Relaxed structures: Pm-3m Ti3AlN(110) on Pm-3m HoRh(110)

2 cells of Ti3AlN(110) on 3 of HoRh(110), with [1-10] along [1-11]; the film is strained by +0.6% and +0.6% in the plane and −0.4% along its normal. The learned potential PET-MAD placed the film on the substrate, for up to three pairs of terminations. DFT then relaxed up to 6 Å on each side of the interface, with the rest of the substrate held and the rest of the film rigid, and the same atoms of each slab alone.

The interface (8 Al, 15 Ho, 8 N, 15 Rh and 24 Ti atoms), relaxed in r2SCAN+rVV10:
70
Lattice="3.3742 4.7719 0 -6.7485 4.7719 0 0 0 35.84" pbc="T T F"
Ho -6.747 4.771 6.868
Ho -3.373 4.771 6.868
Ho 0.002 4.771 6.868
Rh -1.685 2.378 7.135
Rh -5.059 7.15 7.135
Rh -1.685 7.15 7.135
Rh -5.061 4.769 9.273
Rh -1.687 4.769 9.273
Rh 1.688 4.769 9.273
Ho -3.372 2.384 9.358
Ho 0.003 2.384 9.358
Ho -3.372 7.155 9.358
Ho 0 0 11.773
Rh -1.687 2.386 11.773
Rh 1.687 2.386 11.773
Ho -3.374 4.772 11.773
Ho 0 4.772 11.773
Rh -1.687 7.158 11.773
Ho 0 2.385 14.104
Rh -1.658 4.735 14.121
Rh -5.094 4.806 14.12
Rh 1.686 4.771 14.147
Ho -0.038 7.146 14.178
Ho -3.336 7.166 14.181
Ho -0.111 0.08 16.523
Rh -1.684 2.482 16.511
Ho 0.099 4.688 16.521
Ho -3.382 4.764 16.461
Rh -5.072 7.055 16.507
Rh -1.702 7.147 17.558
Ti -2.812 2.463 18.704
Ti -3.96 7.056 18.707
Ti -5.449 4.538 18.922
Ti -1.318 4.976 18.924
Al 1.673 4.756 19.826
Ti -0.014 2.369 19.855
N -1.73 3.477 20.171
N -5.045 6.035 20.171
Al -1.7 7.143 20.422
Ti -3.385 4.759 20.52
Ti -2.424 2.205 21.61
Ti -0.754 4.662 21.622
Ti -6.021 4.848 21.622
Ti -4.353 7.306 21.61
Al -0.015 2.368 23.092
N -0.021 5.936 23.095
Ti -1.703 7.138 23.133
N -3.382 8.345 23.095
Al -3.39 4.753 23.159
Ti 1.673 4.754 23.21
Ti -2.546 2.368 24.561
Ti -5.92 4.753 24.561
Ti -0.861 4.75 24.557
Ti -4.236 7.136 24.557
Ti -0.02 2.365 25.943
Ti -3.394 4.751 25.943
N -1.703 3.561 26.012
Al 1.671 4.754 26.014
N -5.078 5.947 26.012
Al -1.703 7.14 26.014
Ti -2.522 2.411 27.527
Ti -0.894 4.707 27.53
Ti -5.896 4.797 27.527
Ti -4.268 7.093 27.53
Al -0.019 2.369 28.751
Al -3.393 4.755 28.751
N -0.013 5.942 28.802
N -3.388 8.328 28.802
Ti 1.667 4.752 28.962
Ti -1.707 7.138 28.962

The strained slab of Pm-3m Ti3AlN(110) alone (8 Al, 8 N and 24 Ti atoms), relaxed in r2SCAN+rVV10:
40
Lattice="3.3742 4.7719 0 -6.7485 4.7719 0 0 0 24" pbc="T T F"
Ti -2.472 2.373 6.985
Ti -0.811 4.733 7.023
Ti -5.936 4.825 6.984
Ti -4.269 7.176 7.021
Al -1.697 7.146 8.212
N -1.701 3.564 8.317
Al 1.679 4.76 8.255
N -5.072 5.947 8.317
Ti -3.383 4.761 8.411
Ti -0.009 2.375 8.473
Ti -2.57 2.361 9.754
Ti -5.917 4.728 9.755
Ti -0.88 4.75 9.783
Ti -4.228 7.117 9.783
Al -0.022 2.357 11.214
Al -3.397 4.743 11.199
Ti 1.663 4.74 11.236
N -0.016 5.939 11.206
N -3.394 8.328 11.206
Ti -1.712 7.125 11.255
Ti -2.551 2.36 12.66
Ti -5.925 4.746 12.66
Ti -0.866 4.742 12.656
Ti -4.241 7.128 12.656
Ti -0.025 2.357 14.042
Ti -3.399 4.743 14.042
N -1.708 3.554 14.111
Al 1.666 4.747 14.113
N -5.083 5.94 14.111
Al -1.708 7.133 14.113
Ti -2.527 2.404 15.626
Ti -0.899 4.699 15.629
Ti -5.901 4.79 15.626
Ti -4.273 7.085 15.629
Al -0.024 2.361 16.85
Al -3.398 4.747 16.85
N -0.018 5.935 16.901
N -3.393 8.321 16.901
Ti 1.662 4.745 17.061
Ti -1.712 7.131 17.061

The interface (8 Al, 15 Ho, 8 N, 15 Rh and 24 Ti atoms), relaxed in r2SCAN+rVV10:
70
Lattice="3.3742 4.7719 0 -6.7485 4.7719 0 0 0 35.84" pbc="T T F"
Ho -6.747 4.771 6.673
Ho -3.373 4.771 6.673
Ho 0.002 4.771 6.673
Rh -1.685 2.378 6.94
Rh -5.059 7.15 6.94
Rh -1.685 7.15 6.94
Rh -5.061 4.769 9.078
Rh -1.687 4.769 9.078
Rh 1.688 4.769 9.078
Ho -3.372 2.384 9.164
Ho 0.003 2.384 9.164
Ho -3.372 7.155 9.164
Ho 0 0 11.579
Rh -1.687 2.386 11.579
Rh 1.687 2.386 11.579
Ho -3.374 4.772 11.579
Ho 0 4.772 11.579
Rh -1.687 7.158 11.579
Ho 0.051 2.428 13.949
Rh 1.681 4.765 13.914
Ho -0.039 7.108 13.902
Rh -1.695 4.727 13.988
Rh -5.032 4.755 13.974
Ho -3.373 7.127 13.982
Rh -1.82 2.264 16.016
Ho 3.269 4.789 16.209
Rh -1.446 7.181 16.271
Ho -3.241 4.888 16.446
Rh -5.077 7.043 16.514
Ho -0.056 4.383 16.82
Ti -2 1.79 18.283
Ti -1.886 8.349 18.299
Ti 2.119 3.69 19.147
Al 0.525 1.259 19.237
N 0.496 4.981 19.18
Ti -1.272 6.05 19.483
N -2.962 7.308 19.501
Al -2.975 3.777 19.632
Ti -0.342 3.605 20.587
Ti -3.885 6.082 20.741
Ti 1.307 6 20.947
Ti -2.142 8.482 21.026
N -1.152 2.62 22.228
Ti 0.459 1.358 22.337
Ti -2.854 3.779 22.346
Al 2.143 3.752 22.269
N -4.55 5 22.31
Al -1.174 6.154 22.274
Ti -1.995 1.442 23.741
Ti -5.37 3.828 23.741
Ti -0.308 3.828 23.741
Ti -3.682 6.214 23.741
Ti 2.186 3.78 25.134
Ti -1.188 6.166 25.134
Al 0.492 1.381 25.177
Al -2.882 3.767 25.177
N 0.53 5.014 25.196
N -2.844 7.4 25.196
Ti -0.405 3.693 26.503
Ti -3.779 6.079 26.503
Ti 1.268 6.06 26.811
Ti -2.106 8.446 26.811
Al 2.11 3.669 27.941
Al -1.264 6.055 27.941
Ti 0.451 1.325 28.019
Ti -2.924 3.711 28.019
N -1.214 2.551 28.145
N -4.588 4.937 28.145
Ti -0.282 3.861 29.137
Ti -3.656 6.247 29.137

The strained slab of Pm-3m Ti3AlN(110) alone (8 Al, 8 N and 24 Ti atoms), relaxed in r2SCAN+rVV10:
40
Lattice="3.3742 4.7719 0 -6.7485 4.7719 0 0 0 24" pbc="T T F"
Ti 1.366 6.106 6.563
Ti -2.007 8.492 6.563
N 0.441 4.798 7.548
N -2.933 7.184 7.548
Ti 2.12 3.593 7.729
Ti -1.253 5.98 7.73
Al 0.392 1.148 7.767
Al -2.983 3.534 7.768
Ti -0.429 3.566 8.915
Ti -3.804 5.952 8.915
Ti 1.261 5.955 9.225
Ti -2.114 8.342 9.225
N -1.163 2.529 10.525
Al 2.174 3.669 10.527
N -4.537 4.915 10.525
Al -1.2 6.055 10.527
Ti 0.495 1.294 10.594
Ti -2.88 3.68 10.594
Ti -0.304 3.743 12
Ti -3.679 6.129 12
Ti 1.382 6.129 12.001
Ti -1.992 8.515 12.001
Al 0.496 1.296 13.436
Al -2.879 3.682 13.436
Ti 2.19 3.695 13.393
Ti -1.185 6.081 13.393
N 0.533 4.929 13.456
N -2.841 7.315 13.456
Ti -0.401 3.608 14.763
Ti -3.775 5.994 14.763
Ti 1.271 5.975 15.071
Ti -2.103 8.361 15.071
Al 2.114 3.584 16.2
Al -1.26 5.97 16.2
Ti 0.454 1.24 16.279
Ti -2.92 3.626 16.279
N -1.21 2.466 16.405
N -4.585 4.852 16.405
Ti -0.278 3.776 17.397
Ti -3.652 6.162 17.397

The interface (8 Al, 15 Ho, 8 N, 15 Rh and 24 Ti atoms), relaxed in r2SCAN+rVV10:
70
Lattice="3.3742 4.7719 0 -6.7485 4.7719 0 0 0 35.84" pbc="T T F"
Ho -6.747 4.771 6.976
Ho -3.373 4.771 6.976
Ho 0.002 4.771 6.976
Rh -1.685 2.378 7.243
Rh -5.059 7.15 7.243
Rh -1.685 7.15 7.243
Rh -5.061 4.769 9.381
Rh -1.687 4.769 9.381
Rh 1.688 4.769 9.381
Ho -3.372 2.384 9.466
Ho 0.003 2.384 9.466
Ho -3.372 7.155 9.466
Ho 0 0 11.881
Rh -1.687 2.386 11.881
Rh 1.687 2.386 11.881
Ho -3.374 4.772 11.881
Ho 0 4.772 11.881
Rh -1.687 7.158 11.881
Ho -0.022 2.413 14.136
Rh 1.666 4.781 14.241
Ho -3.298 7.232 14.241
Rh -1.688 4.723 14.259
Rh -5.018 4.846 14.308
Ho -0.075 7.125 14.384
Rh -4.761 7.095 16.485
Ho -0.129 0.436 16.606
Rh -2.048 2.438 16.668
Ho 0.249 4.175 16.837
Ho -3.14 5.021 16.807
Rh -1.741 7.762 16.838
N 1.564 4.731 18.76
Ti -0.058 6.222 18.772
N -1.907 7.029 18.782
Ti -3.672 8.102 18.765
Al -5.212 5.988 18.883
Al -1.761 3.531 18.974
Ti -0.871 1.13 20.13
Ti -4.425 3.661 20.084
Ti 0.654 3.639 20.296
Ti -2.617 5.867 20.255
N -0.164 2.308 21.647
N -3.553 4.669 21.642
Ti -1.886 3.448 21.712
Ti -5.199 5.922 21.683
Al -0.173 5.899 21.658
Al -3.541 8.267 21.653
Ti -1.03 1.058 23.061
Ti -4.442 3.456 23.056
Ti 0.623 3.446 23.173
Ti -2.748 5.815 23.17
Al -1.865 3.487 24.543
Al -5.239 5.873 24.543
Ti -0.179 5.871 24.543
Ti -3.554 8.257 24.543
N 1.509 4.679 24.553
N -1.865 7.064 24.553
Ti -1.025 1.098 25.991
Ti -4.399 3.484 25.991
Ti 0.668 3.491 25.99
Ti -2.706 5.877 25.99
N -0.179 2.3 27.396
Ti -1.865 3.494 27.417
N -3.554 4.686 27.396
Ti -5.239 5.88 27.417
Al -0.175 5.878 27.525
Al -3.549 8.264 27.525
Ti -0.982 1.155 28.816
Ti 0.636 3.44 28.82
Ti -4.356 3.541 28.816
Ti -2.738 5.826 28.82

The strained slab of Pm-3m Ti3AlN(110) alone (8 Al, 8 N and 24 Ti atoms), relaxed in r2SCAN+rVV10:
40
Lattice="3.3742 4.7719 0 -6.7485 4.7719 0 0 0 24" pbc="T T F"
Ti -0.16 5.874 6.903
Ti -3.531 8.257 6.903
Al -1.845 3.487 7.148
N 1.532 4.677 7.059
Al -5.218 5.872 7.149
N -1.842 7.063 7.055
Ti -0.976 1.138 8.376
Ti -4.35 3.523 8.376
Ti 0.659 3.45 8.377
Ti -2.714 5.837 8.378
Al -0.158 5.871 9.844
Al -3.532 8.257 9.844
N -0.158 2.293 9.882
N -3.533 4.678 9.882
Ti -1.846 3.485 9.959
Ti -5.22 5.871 9.959
Ti -0.999 1.103 11.351
Ti -4.373 3.49 11.352
Ti 0.681 3.479 11.354
Ti -2.694 5.865 11.354
Al -1.844 3.488 12.778
N 1.53 4.679 12.789
Al -5.218 5.874 12.778
Ti -0.158 5.871 12.779
N -1.844 7.065 12.789
Ti -3.533 8.257 12.779
Ti -1.004 1.098 14.227
Ti -4.378 3.484 14.227
Ti 0.689 3.491 14.225
Ti -2.685 5.877 14.225
N -0.158 2.3 15.632
N -3.533 4.686 15.632
Ti -1.844 3.494 15.653
Ti -5.218 5.88 15.653
Al -0.154 5.878 15.761
Al -3.528 8.264 15.761
Ti -0.961 1.155 17.051
Ti 0.657 3.441 17.055
Ti -4.335 3.541 17.051
Ti -2.717 5.827 17.055
